Y4SeS3Cl4 (Fmm2)

This crystal was built from YSCl (Pmmn; itself a constructed crystal) by replacing 25% of the S by Se in an ordered pattern.

Structure relaxed by HSE06+D3 in the program VASP. Relaxed separately: r2SCAN+D3(BJ) (our DFT code) and the machine-learned potential MACE-MPA-0+D3(BJ).

Computing times, on virtual CPUs of a shared AMD EPYC server
Method | k-points | One run
HSE06+D3 (VASP) | 2×2×2 | not given
r2SCAN+D3(BJ) (our DFT code) | 4×4×4 | 80 s on 1 CPU
r2SCAN (VASP) | 4×4×4 | not given
DD-PBE0 (our DFT code) | 3×3×3 | 52 s on 2 CPUs
MACE-MPA-0+D3(BJ) | n/a | under 1 s on 1 CPU
One run is the wall time to compute the 12-atom cell from scratch, at fixed geometry with those k-points, plus any analysis of its bands, orbitals and charges, which differs between methods. One run of DD-PBE0 (our DFT code) leaves out the run for its permittivity. Semilocal runs correct the energies, forces and stresses of HSE06+D3 (VASP) for a coarse k-mesh, and a single run's time leaves them out.

The formation energy's elemental references include the S8 molecule. HSE06+D3 (VASP): In tests on layered crystals, this functional mostly had a layer's own lattice within 1%, but put the layers 2 to 3% too far apart. The HSE06+D3 k-mesh is coarse, which can put its gap about 0.1 eV off.

The crystal is orthorhombic (Fmm2). Its primitive cell in fractional coordinates:
a, b, c = 6.725, 6.725, 8.66 Å; α, β, γ = 105.96°, 105.96°, 106.96°
Se 0.3044 0.8044 0.1088
S 0.7946 0.2946 0.0891
S 0.203 0.203 0.9059
S 0.703 0.703 0.9059
Cl 0.5599 0.0599 0.6198
Cl 0.0602 0.5602 0.6204
Cl 0.9392 0.9392 0.3784
Cl 0.4392 0.4392 0.3784
Y 0.0693 0.0811 0.1504
Y 0.5811 0.5693 0.1504
Y 0.4238 0.9238 0.8462
Y 0.9224 0.4224 0.8462

Y has 2 Cl at 2.65 to 2.66, 3 S at 2.68 to 2.74 and 1 Se at 2.78 to 2.85 Å.

Property | HSE06+D3 | r2SCAN+D3(BJ) | MACE-MPA-0+D3(BJ)
Band gap (eV) | 3.81 | 3.15 | n/a
Formation energy (eV/atom) | n/a | −2.555 | −2.314
Volume per atom (Å³) | 27.69 | 27.05 | 26.75
Bulk modulus (GPa) | n/a | n/a | 27
Shear modulus (GPa) | n/a | n/a | 16

In HSE06+D3 the gap is direct in this ordered cell; the valence edge is mainly S p and Se p; the conduction edge is mainly Y d.

At 0 K, HSE06+D3 finds no imaginary vibration at the zone centre. Its HSE06+D3 energy of mixing from YSCl and YSeCl in the Pmmn structure is +4 meV/atom.